Relaxed point defects in NaMoSSe (P-1)

Each is one defect in a periodic cell, named by the atoms that it adds and removes. Nearby atoms may have rearranged, and its site needn't be the most stable one. Unless it was free, the lattice is the bulk crystal's, which may come from another functional.

One interstitial Na atom (Mo16Na17S16Se16, charge +1), loosely relaxed in r2SCAN+rVV10:
65
Lattice="1.6235 -7.2918 -7.0109 -8.5897 -1.136 -7.0099 8.5626 5.028 -7.0057" pbc="T T T"
Mo -0.325 -4.78 -17.544
Mo 1.426 -0.992 -17.474
Se 1.553 -3.4 -16.198
Se -1.775 -3.263 -16.094
Se 5.095 -3.27 -16.082
S 3.326 -0.358 -16.002
S -3.513 -6.322 -15.846
S -0.051 -0.098 -15.831
Na -1.741 -5.367 -14.063
Na 1.624 -5.33 -14.018
Na -4.873 -4.946 -14.032
Na -0.06 -2.264 -14.04
Na 3.345 -2.273 -14.029
Na -3.414 -2.18 -13.979
Na 6.74 -2.242 -13.997
Na 1.7 0.714 -14.001
Na 5.035 0.804 -14.038
S -0.12 -4.358 -12.217
S 3.314 1.79 -12.211
S -3.407 -4.137 -12.001
S 3.38 -4.144 -12.043
S 0.001 2.019 -12.002
Se 1.596 -1.269 -11.939
Se 8.403 -1.281 -11.88
Se -1.699 -1.124 -11.807
Se 5.121 -1.115 -11.82
Se -5.118 -7.291 -11.713
Mo -5.38 -3.656 -10.577
Mo 1.438 -3.642 -10.568
Mo 4.866 2.512 -10.564
Mo -0.298 -6.023 -10.541
Mo -3.282 -5.899 -10.457
Mo -1.551 -3.528 -10.515
Mo 5.261 -3.532 -10.535
Mo -3.661 0.133 -10.501
Mo 3.16 0.141 -10.511
Mo 0.168 0.251 -10.476
Mo 6.985 0.265 -10.466
Mo 1.889 2.626 -10.504
Se 6.717 3.872 -9.305
Se -3.52 -2.274 -9.208
Se 3.304 -2.25 -9.247
Se -6.801 -2.136 -9.16
S 1.594 -5.443 -9.069
Se 0.019 -2.102 -9.113
S -1.774 0.749 -9.002
S 5.032 0.763 -9.011
S -1.712 -5.192 -8.822
S 1.717 0.975 -8.819
Na 8.4 4.304 -7.343
Na -0.303 -3.902 -7.047
Na -5.21 -1.13 -7.01
Na -1.778 -1.076 -6.999
Na 1.682 -1.099 -7.018
Na 6.71 1.818 -7.018
Na 3.383 1.963 -6.994
Na 1.76 -5.578 -6.532
S 1.641 -3.275 -5.219
S 5.106 2.918 -5.191
S -1.758 -3.014 -5.019
Se -3.518 -0.119 -4.945
Se 3.374 -0.137 -4.944
Se 0.04 0.006 -4.846
Mo 0.163 -2.392 -3.557
Mo 1.926 1.379 -3.503

One interstitial Mo atom (Mo17Na16S16Se16, charge +2), relaxed in r2SCAN+rVV10:
65
Lattice="1.6235 -7.2918 -7.0109 -8.5897 -1.136 -7.0099 8.5626 5.028 -7.0057" pbc="T T T"
Mo -0.312 -4.8 -17.546
Mo 1.414 -0.963 -17.473
Se 1.575 -3.406 -16.214
Se -1.746 -3.271 -16.102
S -3.491 -6.313 -15.835
S 3.12 -0.203 -15.844
S -0.064 -0.13 -15.837
Na -0.058 -2.252 -14.052
Na -5.178 -5.302 -14.013
Na -1.818 -5.305 -14.027
Na 3.32 -2.225 -14.021
Na 6.724 -2.225 -14.009
Na 5.097 0.8 -13.964
Na 1.544 0.858 -13.931
S -0.076 -4.349 -12.253
S 3.342 1.736 -12.206
Se -5.459 -7.485 -12.103
S 3.423 -4.15 -12.054
S -3.476 -3.986 -12.047
S -0.052 1.945 -12.016
Se 1.611 -1.287 -11.942
Se 8.441 -1.284 -11.898
Se -1.695 -1.111 -11.841
Se 5.137 -1.148 -11.822
Mo -3.447 -7.314 -10.847
Mo 1.491 -3.652 -10.6
Mo -5.505 -3.54 -10.559
Mo -1.458 -3.44 -10.562
Mo 4.916 2.464 -10.559
Mo -0.258 -5.947 -10.529
Mo 5.288 -3.54 -10.533
Mo -3.657 0.133 -10.502
Mo 3.178 0.092 -10.511
Mo 0.151 0.21 -10.481
Mo 7.006 0.233 -10.478
Mo 1.868 2.551 -10.524
Mo -3.44 -5.232 -10.114
Se -3.51 -2.271 -9.223
Se 3.343 -2.291 -9.223
Se 6.739 3.909 -9.248
Se 0.115 -2.152 -9.118
Se -6.923 -2.096 -9.075
S 1.61 -5.389 -9.024
S -1.783 0.739 -8.991
S 5.066 0.699 -9.024
Se 3.431 3.657 -8.859
S 1.704 0.904 -8.826
S -1.574 -5.079 -8.715
Na -1.646 -1.322 -7.211
Na -5.146 -1.199 -7.1
Na 6.743 1.923 -7.066
Na 8.372 4.919 -7.127
Na 1.699 -1.158 -6.983
Na 5.1 -1.117 -7.041
Na -0.01 1.935 -7.042
Na 0.06 -4.268 -6.93
Na 3.365 1.773 -6.86
S 1.615 -3.238 -5.184
Se -3.148 -0.29 -5.19
S 5.118 2.913 -5.196
S -1.692 -3.09 -5.04
Se 3.336 -0.132 -4.9
Se 0.057 0.028 -4.823
Mo 0.134 -2.389 -3.53
Mo 1.914 1.399 -3.472

One interstitial Mo atom (Mo17Na16S16Se16, charge +4), loosely relaxed in r2SCAN+rVV10:
65
Lattice="1.6235 -7.2918 -7.0109 -8.5897 -1.136 -7.0099 8.5626 5.028 -7.0057" pbc="T T T"
Na 1.538 -3.328 -20.868
Mo -0.285 -4.813 -17.569
Mo 1.316 -1.066 -17.462
Se 1.54 -3.444 -16.2
Se 5.092 -3.323 -16.186
Se -1.758 -3.328 -16.107
S 3.35 -0.505 -16.108
S -3.499 -6.364 -15.828
S -0.172 -0.237 -15.805
Na -1.643 -5.496 -14.151
Na 3.299 -2.331 -14.065
Na 4.96 0.701 -14.062
Na -3.456 -2.352 -14.039
Na -0.107 -2.326 -13.993
Na 6.678 -2.246 -13.991
Na 1.647 0.718 -14.009
Na -1.779 0.772 -13.955
S -3.195 -4.429 -12.303
S -0.106 -4.409 -12.189
S 3.382 1.802 -12.158
S 3.372 -4.159 -12.006
S 0.009 1.954 -12.045
Se 1.619 -1.29 -11.932
Se 8.39 -1.323 -11.904
Se -5.223 -7.309 -11.816
Se -1.729 -1.189 -11.811
Se 5.064 -1.21 -11.824
Mo -5.174 -4.292 -11.077
Mo 1.446 -3.712 -10.55
Mo -1.648 -3.628 -10.561
Mo 5.123 2.428 -10.568
Mo -3.175 -6.089 -10.527
Mo -0.265 -6.058 -10.484
Mo 5.248 -3.572 -10.513
Mo 3.182 0.123 -10.496
Mo 6.908 0.127 -10.469
Mo -3.612 0.17 -10.5
Mo 0.164 0.212 -10.483
Mo 1.832 2.552 -10.52
Mo -5.182 -2.319 -10.147
Se 3.313 -2.294 -9.202
Se 0.032 -2.206 -9.135
Se 6.703 3.93 -9.113
S 1.585 -5.416 -8.984
S 5.043 0.699 -8.975
S -1.692 0.764 -9.003
Se -7.206 -2.159 -8.93
Se -3.182 -2.089 -8.893
S -1.769 -5.235 -8.837
S 1.708 0.916 -8.82
Na 3.456 2.082 -7.162
Na -0.093 -4.296 -7.093
Na 3.282 -4.256 -7.086
Na 1.717 -1.211 -7.015
Na 0.059 1.929 -6.953
Na -5.232 -1.111 -6.926
Na -1.503 -1.117 -6.882
S -1.808 -3.274 -5.173
S 1.351 -3.282 -5.156
S 5.103 2.946 -5.19
Se 3.387 0.169 -5.133
Se -3.363 -0.243 -4.955
Se 0.021 -0.047 -4.777
Mo -0.289 -2.52 -3.513
Mo 1.887 1.358 -3.451

One interstitial Mo atom (Mo17Na16S16Se16, charge -2), loosely relaxed in r2SCAN+rVV10:
65
Lattice="1.6235 -7.2918 -7.0109 -8.5897 -1.136 -7.0099 8.5626 5.028 -7.0057" pbc="T T T"
Mo -0.309 -4.795 -17.586
Mo 1.393 -0.98 -17.485
Se 1.542 -3.415 -16.196
Se -1.734 -3.269 -16.138
S 3.184 -0.289 -15.891
S -3.489 -6.308 -15.842
Se 5.001 -3.596 -15.797
S -0.062 -0.117 -15.801
Na -1.83 -5.1 -14.125
Na -0.06 -2.21 -14.051
Na 6.728 -2.194 -14.066
Na -5.18 -5.354 -13.961
Na -3.457 -2.269 -13.956
Na 3.302 -2.258 -14.017
Na 5.074 0.809 -14.001
Na 1.63 0.853 -13.938
S -0.046 -4.291 -12.228
S 3.369 1.785 -12.111
Se -5.402 -7.404 -12.019
S 3.393 -4.163 -12.045
S -3.489 -4.044 -12.023
Se 1.619 -1.28 -11.955
S 0.003 1.966 -12.046
Se 8.424 -1.265 -11.92
Se -1.71 -1.089 -11.881
Se 5.116 -1.145 -11.819
Mo -3.182 -7.487 -10.962
Mo -0.261 -6 -10.599
Mo -5.488 -3.587 -10.562
Mo 1.483 -3.637 -10.55
Mo 5.275 -3.544 -10.542
Mo -1.452 -3.421 -10.542
Mo -3.662 0.14 -10.52
Mo 3.15 0.066 -10.453
Mo 0.153 0.204 -10.502
Mo 6.987 0.216 -10.424
Mo 4.873 2.377 -10.365
Mo 1.87 2.564 -10.442
Mo -3.357 -5.43 -10.179
Se 6.703 3.941 -9.269
Se -3.527 -2.254 -9.239
Se 3.344 -2.316 -9.173
Se -6.9 -2.12 -9.07
Se 0.104 -2.102 -9.103
S 1.587 -5.429 -9.046
S -1.776 0.736 -9.038
S 5.044 0.595 -8.928
S -1.542 -5.068 -8.767
S 1.65 0.898 -8.798
Na -1.677 -1.412 -7.226
Na -5.159 -1.161 -7.058
Na 6.731 1.976 -7.102
Na 8.439 4.958 -7.096
Na 1.701 -1.173 -6.973
Na -0.112 1.861 -7.027
Na -0.001 -4.242 -6.903
Na 3.345 1.762 -6.877
Se -3.113 0.056 -5.601
S 1.584 -3.241 -5.173
S 5.099 2.921 -5.226
S -1.807 -3.021 -4.952
Se 3.337 -0.146 -4.903
Se 0.081 0.006 -4.815
Mo 0.114 -2.391 -3.512
Mo 1.928 1.385 -3.47

One interstitial Mo atom (Mo17Na16S16Se16, charge +1, atomic moments summing to 0.9 μB), loosely relaxed in r2SCAN+rVV10:
65
Lattice="1.6235 -7.2918 -7.0109 -8.5897 -1.136 -7.0099 8.5626 5.028 -7.0057" pbc="T T T"
Mo -0.309 -4.799 -17.552
Mo 1.417 -0.971 -17.49
Se 1.575 -3.409 -16.215
Se -1.743 -3.276 -16.103
S 3.125 -0.209 -15.855
S -3.488 -6.312 -15.836
S -0.057 -0.143 -15.84
Na -5.172 -5.308 -14.004
Na -1.814 -5.291 -14.026
Na -0.059 -2.257 -14.041
Na 3.318 -2.223 -14.027
Na 6.725 -2.208 -14.031
Na 5.104 0.803 -13.974
Na 1.552 0.856 -13.937
S -0.068 -4.353 -12.237
S 3.343 1.737 -12.202
Se -5.432 -7.479 -12.105
S -3.48 -3.997 -12.054
S 3.41 -4.149 -12.045
S -0.042 1.947 -12.02
Se 1.61 -1.285 -11.941
Se 8.445 -1.291 -11.911
Se 5.137 -1.151 -11.828
Se -1.696 -1.102 -11.845
Mo -3.459 -7.328 -10.798
Mo 1.486 -3.648 -10.579
Mo -5.505 -3.547 -10.568
Mo -1.46 -3.43 -10.56
Mo 4.905 2.464 -10.552
Mo -0.241 -5.99 -10.537
Mo 5.286 -3.541 -10.533
Mo -3.657 0.136 -10.508
Mo 3.181 0.09 -10.511
Mo 0.155 0.211 -10.482
Mo 7.019 0.216 -10.483
Mo 1.871 2.549 -10.514
Mo -3.432 -5.25 -10.118
Se 6.733 3.898 -9.251
Se -3.516 -2.264 -9.226
Se 3.345 -2.288 -9.213
Se -6.918 -2.103 -9.078
Se 0.099 -2.13 -9.111
S 1.613 -5.391 -9.015
S -1.781 0.738 -8.998
S 5.071 0.7 -9.028
S 1.704 0.9 -8.825
Se 3.432 3.651 -8.827
S -1.556 -5.062 -8.736
Na -1.669 -1.306 -7.192
Na -5.149 -1.192 -7.095
Na 6.745 1.928 -7.073
Na 8.387 4.922 -7.133
Na 1.694 -1.164 -6.982
Na 5.107 -1.116 -7.04
Na -0.017 1.926 -7.037
Na 0.046 -4.259 -6.925
Na 3.357 1.771 -6.847
S 1.611 -3.239 -5.192
Se -3.207 -0.218 -5.221
S 5.117 2.918 -5.202
S -1.709 -3.081 -5.032
Se 3.337 -0.132 -4.905
Se 0.063 0.013 -4.825
Mo 0.137 -2.396 -3.53
Mo 1.918 1.396 -3.467

One interstitial Mo atom (Mo17Na16S16Se16, charge +3, atomic moments summing to 0.9 μB), loosely relaxed in r2SCAN+rVV10:
65
Lattice="1.6235 -7.2918 -7.0109 -8.5897 -1.136 -7.0099 8.5626 5.028 -7.0057" pbc="T T T"
Na 1.544 -3.314 -20.869
Mo -0.297 -4.805 -17.569
Mo 1.311 -1.087 -17.445
Se 1.538 -3.459 -16.198
Se 5.107 -3.322 -16.175
Se -1.763 -3.315 -16.109
S 3.338 -0.55 -16.03
S -3.504 -6.334 -15.837
S -0.174 -0.241 -15.798
Na -1.66 -5.481 -14.137
Na 4.963 0.704 -14.08
Na -3.473 -2.361 -14.016
Na 3.3 -2.354 -14.043
Na -0.109 -2.328 -13.991
Na 6.692 -2.246 -14.002
Na 1.655 0.705 -14.015
Na -1.773 0.778 -13.955
S -3.219 -4.421 -12.264
S -0.094 -4.414 -12.197
S 3.372 1.791 -12.175
S 3.37 -4.158 -12.011
S 0.012 1.964 -12.038
Se 1.611 -1.292 -11.933
Se 8.385 -1.316 -11.911
Se -5.213 -7.318 -11.806
Se -1.726 -1.179 -11.815
Se 5.068 -1.196 -11.835
Mo -5.194 -4.352 -10.985
Mo 1.448 -3.698 -10.552
Mo -1.614 -3.622 -10.563
Mo 5.08 2.432 -10.577
Mo -3.169 -6.098 -10.506
Mo -0.261 -6.06 -10.494
Mo 5.252 -3.554 -10.524
Mo 3.178 0.12 -10.502
Mo 6.914 0.14 -10.475
Mo -3.628 0.172 -10.509
Mo 0.163 0.217 -10.485
Mo 1.853 2.56 -10.518
Mo -5.214 -2.317 -10.211
Se 3.312 -2.29 -9.206
Se 0.017 -2.191 -9.133
Se 6.73 3.916 -9.133
S 1.587 -5.413 -8.987
S 5.043 0.698 -8.983
S -1.71 0.762 -9.009
Se -7.174 -2.158 -8.89
Se -3.233 -2.104 -8.913
S -1.748 -5.233 -8.836
S 1.708 0.917 -8.821
Na 3.459 2.084 -7.175
Na -0.087 -4.274 -7.103
Na 3.293 -4.246 -7.066
Na 1.716 -1.224 -7.003
Na 0.054 1.916 -6.957
Na -5.22 -1.1 -6.945
Na -1.525 -1.117 -6.902
S 1.383 -3.315 -5.179
S -1.804 -3.248 -5.163
Se 3.384 0.198 -5.169
S 5.105 2.949 -5.199
Se -3.366 -0.238 -4.964
Se 0.028 -0.061 -4.78
Mo -0.238 -2.54 -3.517
Mo 1.884 1.372 -3.455

One interstitial Mo atom (Mo17Na16S16Se16, charge -1, atomic moments summing to 0.9 μB), loosely relaxed in r2SCAN+rVV10:
65
Lattice="1.6235 -7.2918 -7.0109 -8.5897 -1.136 -7.0099 8.5626 5.028 -7.0057" pbc="T T T"
Mo -0.307 -4.799 -17.575
Mo 1.397 -0.976 -17.488
Se 1.551 -3.414 -16.201
Se -1.733 -3.263 -16.137
S 3.182 -0.271 -15.887
S -3.487 -6.31 -15.838
Se 5.01 -3.62 -15.792
S -0.059 -0.118 -15.817
Na -1.82 -5.11 -14.127
Na -0.054 -2.211 -14.058
Na 6.727 -2.198 -14.061
Na -5.174 -5.357 -13.961
Na -3.465 -2.259 -13.974
Na 3.305 -2.253 -14.019
Na 5.077 0.806 -13.995
Na 1.615 0.852 -13.943
S -0.046 -4.287 -12.227
S 3.36 1.76 -12.13
Se -5.41 -7.439 -12.027
S 3.4 -4.158 -12.037
S -3.485 -4.032 -12.032
Se 1.617 -1.287 -11.952
S -0.008 1.95 -12.034
Se 8.431 -1.271 -11.917
Se -1.708 -1.094 -11.869
Se 5.122 -1.152 -11.822
Mo -3.23 -7.468 -10.92
Mo -0.261 -5.976 -10.589
Mo -5.489 -3.578 -10.564
Mo 1.49 -3.634 -10.557
Mo 5.281 -3.544 -10.538
Mo -1.472 -3.419 -10.55
Mo -3.66 0.139 -10.516
Mo 3.156 0.059 -10.466
Mo 0.152 0.196 -10.496
Mo 1.867 2.546 -10.459
Mo 6.994 0.217 -10.44
Mo 4.868 2.383 -10.405
Mo -3.366 -5.394 -10.178
Se 6.7 3.938 -9.289
Se -3.53 -2.253 -9.235
Se 3.348 -2.314 -9.175
Se -6.906 -2.121 -9.068
Se 0.096 -2.121 -9.099
S 1.598 -5.414 -9.03
S 5.052 0.612 -8.953
S -1.776 0.733 -9.027
S -1.549 -5.062 -8.761
S 1.662 0.887 -8.8
Na -1.681 -1.386 -7.206
Na -5.142 -1.169 -7.061
Na 6.732 1.968 -7.106
Na 8.421 4.941 -7.104
Na 1.699 -1.174 -6.975
Na -0.092 1.878 -7.03
Na -0.003 -4.245 -6.894
Na 3.348 1.754 -6.863
Se -3.128 0.062 -5.542
S 1.592 -3.239 -5.18
S 5.107 2.92 -5.219
S -1.796 -3.029 -4.972
Se 3.333 -0.143 -4.899
Se 0.078 0.016 -4.817
Mo 0.12 -2.388 -3.52
Mo 1.925 1.388 -3.465

One interstitial Se atom (Mo16Na16S16Se17, charge +2), loosely relaxed in r2SCAN+rVV10:
65
Lattice="1.6235 -7.2918 -7.0109 -8.5897 -1.136 -7.0099 8.5626 5.028 -7.0057" pbc="T T T"
Mo -0.296 -4.796 -17.609
Mo 1.419 -0.977 -17.602
Se 1.528 -3.393 -16.331
Se 5.101 -3.214 -16.212
Se -1.706 -3.3 -16.095
S 3.291 -0.392 -16.138
S -3.485 -6.406 -15.85
S 0.059 -0.114 -15.859
Na 3.017 -2.559 -14.234
Na 6.993 -2.483 -14.158
Na -1.783 -5.338 -14.066
Na -5.165 -5.337 -14.047
Na -0.101 -2.176 -14.038
Na 1.865 0.699 -14.045
Na -1.679 0.845 -14.028
S 4.931 -1.082 -13.549
S -0.01 -4.294 -12.313
S -3.419 -4.117 -12.172
S 3.381 1.776 -12.185
S 0.032 2.002 -12.078
S 3.429 -4.162 -12.049
Se 8.404 -1.27 -11.963
Se -5.188 -7.293 -11.907
Se 1.663 -1.216 -11.893
Se -1.672 -1.085 -11.879
Se 5.13 -1.139 -11.414
Mo -5.32 -3.667 -10.681
Mo -1.531 -3.523 -10.676
Mo -0.118 -5.94 -10.61
Mo -3.38 -5.844 -10.574
Mo 1.508 -3.622 -10.603
Mo 4.949 2.558 -10.586
Mo 1.901 2.653 -10.565
Mo 5.254 -3.585 -10.483
Mo -3.645 0.137 -10.55
Mo 0.16 0.288 -10.482
Mo 3.185 0.21 -10.417
Mo 7.061 0.288 -10.436
Se -3.487 -2.243 -9.371
Se 6.877 3.949 -9.31
Se 3.316 -2.26 -9.157
Se -6.774 -2.186 -9.168
Se -0.011 -2.148 -9.16
S 1.646 -5.353 -9.018
S -1.78 0.747 -9.032
S 5.114 0.881 -8.954
Se -1.721 -5.204 -8.857
S 1.682 1.051 -8.81
Na -3.363 -3.678 -7.1
Na -8.508 -1.144 -7.067
Na 1.71 -1.11 -7.085
Na 5.112 -1.072 -7.078
Na -0.071 1.891 -7.08
Na 3.42 2.021 -7.052
Na -0.019 -4.243 -6.977
Na -5.186 -1.116 -7.011
Na -1.648 -1.069 -7.006
S 1.667 -3.204 -5.282
S 5.081 2.955 -5.206
S -1.689 -3.05 -5.046
Se -3.451 -0.059 -4.979
Se 3.385 -0.113 -4.987
Se 0.092 -0.021 -4.901
Mo 0.203 -2.411 -3.583
Mo 1.914 1.362 -3.498

One interstitial Se atom (Mo16Na16S16Se17, charge +4), loosely relaxed in r2SCAN+rVV10:
65
Lattice="1.6235 -7.2918 -7.0109 -8.5897 -1.136 -7.0099 8.5626 5.028 -7.0057" pbc="T T T"
Se 3.312 -2.693 -18.691
Mo 1.489 -0.978 -17.601
Mo -0.283 -4.802 -17.538
Se 1.538 -3.399 -16.132
Se -1.736 -3.276 -16.131
Se 5.067 -3.338 -16.134
S 3.325 -0.382 -16.064
S -3.474 -6.344 -15.859
S -0.016 -0.196 -15.858
Na -1.801 -5.337 -14.02
Na 3.312 -2.305 -14.031
Na -0.099 -2.239 -13.981
Na -1.736 0.776 -13.989
Na 1.701 0.845 -13.988
Na 4.951 0.806 -14.024
Na -0.025 3.825 -14.045
Na 6.628 -2.252 -13.927
Se -5.161 -5.331 -12.245
S -0.07 -4.295 -12.17
S 3.407 -4.186 -12.033
Se 8.458 -1.286 -11.962
S -0.012 1.931 -11.996
S 3.39 1.937 -12.049
S -3.105 -3.886 -11.924
Se 1.66 -1.194 -11.893
Se -1.632 -1.109 -11.755
Se 5.112 -1.123 -11.832
Mo -3.379 -5.983 -10.583
Mo -5.212 -3.616 -10.61
Mo -0.358 -5.958 -10.523
Mo 1.503 -3.626 -10.543
Mo 5.297 -3.55 -10.542
Mo -3.62 0.13 -10.488
Mo 7.002 0.195 -10.496
Mo 5.227 2.518 -10.544
Mo -1.402 -3.472 -10.394
Mo 0.184 0.228 -10.387
Mo 3.256 0.198 -10.445
Mo 1.728 2.439 -10.39
Se 3.398 -2.163 -9.3
Se -6.932 -2.242 -9.18
Se -3.479 -2.247 -9.154
S 1.525 -5.478 -9.06
Se 6.632 4.059 -9.06
Se 0.137 -2.129 -8.993
S 5.158 0.791 -8.953
S -1.775 0.759 -8.946
S -1.86 -5.195 -8.837
S 1.747 0.839 -8.698
Na 3.113 -4.135 -7.744
Na -5.193 -1.131 -7.107
Na 5.068 -1.144 -7.08
Na -0.018 -4.283 -7.003
Na -1.704 -1.149 -7.004
Na -0.011 1.935 -6.975
Na 3.439 1.97 -6.984
Na 1.721 -1.096 -6.91
S -1.782 -3.206 -5.174
S 5.148 2.893 -5.185
Se -3.444 -0.135 -4.975
S 1.275 -2.817 -4.929
Se 3.42 -0.127 -4.915
Se -0.088 0.025 -4.78
Mo 1.887 1.336 -3.476
Mo -0.421 -2.373 -3.414

One interstitial Se atom (Mo16Na16S16Se17, charge -2), loosely relaxed in r2SCAN+rVV10:
65
Lattice="1.6235 -7.2918 -7.0109 -8.5897 -1.136 -7.0099 8.5626 5.028 -7.0057" pbc="T T T"
Mo -0.309 -4.742 -17.511
Mo 1.413 -0.969 -17.371
Se 1.558 -3.386 -16.079
Se -1.807 -3.271 -16.055
Se 5.126 -3.238 -16.017
S -3.5 -6.334 -15.888
S 3.349 -0.349 -15.927
S -0.063 -0.005 -15.725
Na -0.14 2.755 -14.389
Na -1.793 -5.395 -14.084
Na 1.601 -5.34 -13.991
Na -5.012 -5.035 -13.967
Na -3.435 -2.28 -14.043
Na -0.055 -2.205 -14.046
Na 6.964 -2.169 -13.997
Na 1.816 0.702 -13.988
Na 3.415 -2.262 -13.946
S -0.213 -4.291 -12.303
S 3.312 1.845 -12.168
S 3.32 -4.168 -12.055
S -3.444 -4.171 -12.013
Se 1.586 -1.181 -11.943
S 0.028 2.054 -11.92
Se -1.677 -1.097 -11.811
Se 5.144 -1.086 -11.811
Se 8.415 -1.23 -11.741
Se -5.214 -7.26 -11.586
Mo -0.318 -5.986 -10.636
Mo -5.358 -3.704 -10.568
Mo 1.262 -3.502 -10.635
Mo 5.252 -3.542 -10.562
Mo -1.592 -3.505 -10.541
Mo -3.628 0.161 -10.533
Mo 3.167 0.173 -10.482
Mo 4.864 2.546 -10.531
Mo -3.302 -5.903 -10.424
Mo 0.168 0.29 -10.408
Mo 6.982 0.295 -10.366
Mo 1.893 2.66 -10.429
S 1.693 -5.391 -9.484
Se 3.26 -2.265 -9.257
Se 6.719 3.959 -9.343
Se -3.521 -2.25 -9.199
Se -6.724 -2.13 -9.2
Se -0.062 -2.097 -9.056
S -1.769 0.769 -8.969
S 5.01 0.798 -8.963
S -1.662 -5.163 -8.858
S 1.737 0.974 -8.767
Se 1.86 -5.87 -7.264
Na -3.466 -4.157 -7.018
Na 1.675 -1.161 -7.008
Na -1.836 -1.129 -6.992
Na 6.588 1.745 -7.004
Na -0.151 -4.1 -6.92
Na -5.581 -0.959 -6.916
Na 3.35 1.989 -6.908
S 5.144 2.978 -5.196
S 1.621 -3.292 -5.119
S -1.745 -3.035 -4.977
Se 3.505 -0.212 -5.028
Se -3.583 -0.122 -4.981
Se 0.073 -0.025 -4.927
Mo 2.128 1.27 -3.613
Mo 0.164 -2.365 -3.515

One interstitial Se atom (Mo16Na16S16Se17, charge -4), loosely relaxed in r2SCAN+rVV10:
65
Lattice="1.6235 -7.2918 -7.0109 -8.5897 -1.136 -7.0099 8.5626 5.028 -7.0057" pbc="T T T"
Se 3.332 -2.441 -18.753
Mo -0.292 -4.771 -17.533
Mo 1.38 -1.11 -17.477
Se 1.579 -3.401 -16.073
Se -1.748 -3.281 -16.101
Se 5.131 -3.164 -16.098
S 3.305 -0.34 -16.111
S -3.451 -6.372 -15.982
S -0.008 -0.164 -15.802
Na -1.793 -5.397 -14.072
Na 3.322 -2.177 -14.05
Na 1.75 0.9 -14.1
Na 0.005 3.814 -14.072
Na -0.115 -2.238 -13.963
Na 6.797 -2.234 -14.006
Na -1.721 0.775 -13.992
Na 5.045 0.823 -13.959
Na 1.674 -5.285 -13.886
S -3.987 -4.913 -12.568
S -0.279 -4.248 -12.149
S 3.349 1.81 -12.117
S 3.325 -4.017 -12.027
Se 8.417 -1.343 -11.907
Se 1.633 -1.184 -11.878
Se 5.132 -1.11 -11.854
S 0.082 2 -11.918
Se -3.523 -2.53 -11.551
Se -1.431 -0.914 -11.626
Mo -5.51 -3.899 -10.847
Mo -3.655 0.062 -10.666
Mo 5.294 -3.525 -10.584
Mo -3.347 -5.956 -10.524
Mo -0.372 -5.955 -10.515
Mo 1.411 -3.594 -10.543
Mo 4.946 2.514 -10.502
Mo 3.236 0.154 -10.422
Mo 7.004 0.21 -10.422
Mo 1.926 2.608 -10.404
Mo -1.517 -3.385 -10.289
Mo 0.324 0.327 -10.297
Se -6.671 -2.179 -9.312
Se 3.34 -2.276 -9.248
Se 6.833 3.906 -9.157
S 1.477 -5.439 -9.041
Se 0.156 -2.104 -8.928
S 5.132 0.757 -8.932
S -1.621 0.866 -8.862
S -1.846 -5.203 -8.83
S 1.872 0.98 -8.655
Se -3.249 -2.07 -8.622
Na 3.051 -4.316 -7.428
Na 4.923 -1.336 -7.224
Na 3.547 2.263 -7.156
Na -0.256 -4.231 -7.055
Na -5.196 -1.049 -6.992
Na 1.695 -1.218 -6.843
Na -1.574 -1 -6.827
Se 3.147 0.408 -5.291
S 1.425 -3.45 -5.249
S 5.2 2.93 -5.214
S -1.748 -3.067 -4.971
Se -3.483 -0.181 -4.913
Se -0.022 0.049 -4.801
Mo 0.172 -2.473 -3.531
Mo 1.804 1.505 -3.526

One interstitial Se atom (Mo16Na16S16Se17, charge +1, atomic moments summing to 0.9 μB), loosely relaxed in r2SCAN+rVV10:
65
Lattice="1.6235 -7.2918 -7.0109 -8.5897 -1.136 -7.0099 8.5626 5.028 -7.0057" pbc="T T T"
Mo -0.31 -4.778 -17.59
Mo 1.434 -0.98 -17.608
Se 1.534 -3.39 -16.326
Se 5.107 -3.224 -16.208
Se -1.699 -3.266 -16.078
S 3.303 -0.368 -16.146
S 0.079 -0.094 -15.867
S -3.465 -6.382 -15.848
Na 3.034 -2.545 -14.249
Na 6.997 -2.479 -14.159
Na -5.188 -5.356 -14.058
Na -1.788 -5.331 -14.064
Na 1.864 0.701 -14.051
Na -0.092 -2.171 -14.037
Na -1.681 0.835 -14.039
S 4.94 -1.074 -13.541
S -0.031 -4.305 -12.313
S -3.454 -4.13 -12.165
S 3.368 1.755 -12.184
S 0.021 1.989 -12.063
S 3.454 -4.128 -12.042
Se 8.405 -1.269 -11.964
Se -5.182 -7.304 -11.912
Se 1.664 -1.244 -11.903
Se -1.678 -1.095 -11.885
Se 5.14 -1.118 -11.405
Mo -5.37 -3.636 -10.669
Mo -1.56 -3.537 -10.68
Mo -0.179 -5.954 -10.607
Mo -3.358 -5.871 -10.581
Mo 1.505 -3.651 -10.612
Mo -3.641 0.135 -10.553
Mo 4.937 2.542 -10.585
Mo 1.898 2.646 -10.558
Mo 5.291 -3.556 -10.475
Mo 0.174 0.26 -10.488
Mo 3.165 0.183 -10.419
Mo 7.078 0.299 -10.445
Se -3.495 -2.242 -9.361
Se 6.861 3.931 -9.313
Se 3.307 -2.28 -9.159
Se -0.011 -2.177 -9.162
Se -6.779 -2.143 -9.154
S 1.638 -5.399 -9.044
S -1.772 0.75 -9.037
S 5.11 0.86 -8.963
Se -1.735 -5.189 -8.842
S 1.681 1.053 -8.807
Na -3.352 -3.666 -7.083
Na -8.517 -1.156 -7.055
Na 1.703 -1.113 -7.083
Na 5.1 -1.081 -7.071
Na -0.062 1.91 -7.073
Na 3.424 2.021 -7.052
Na -0.02 -4.254 -6.978
Na -5.179 -1.114 -7.017
Na -1.625 -1.059 -7.012
S 1.651 -3.219 -5.288
S 5.088 2.948 -5.205
S -1.675 -3.021 -5.034
Se -3.443 -0.083 -5
Se 3.378 -0.099 -5.003
Se 0.1 0.019 -4.893
Mo 0.229 -2.377 -3.582
Mo 1.953 1.382 -3.507
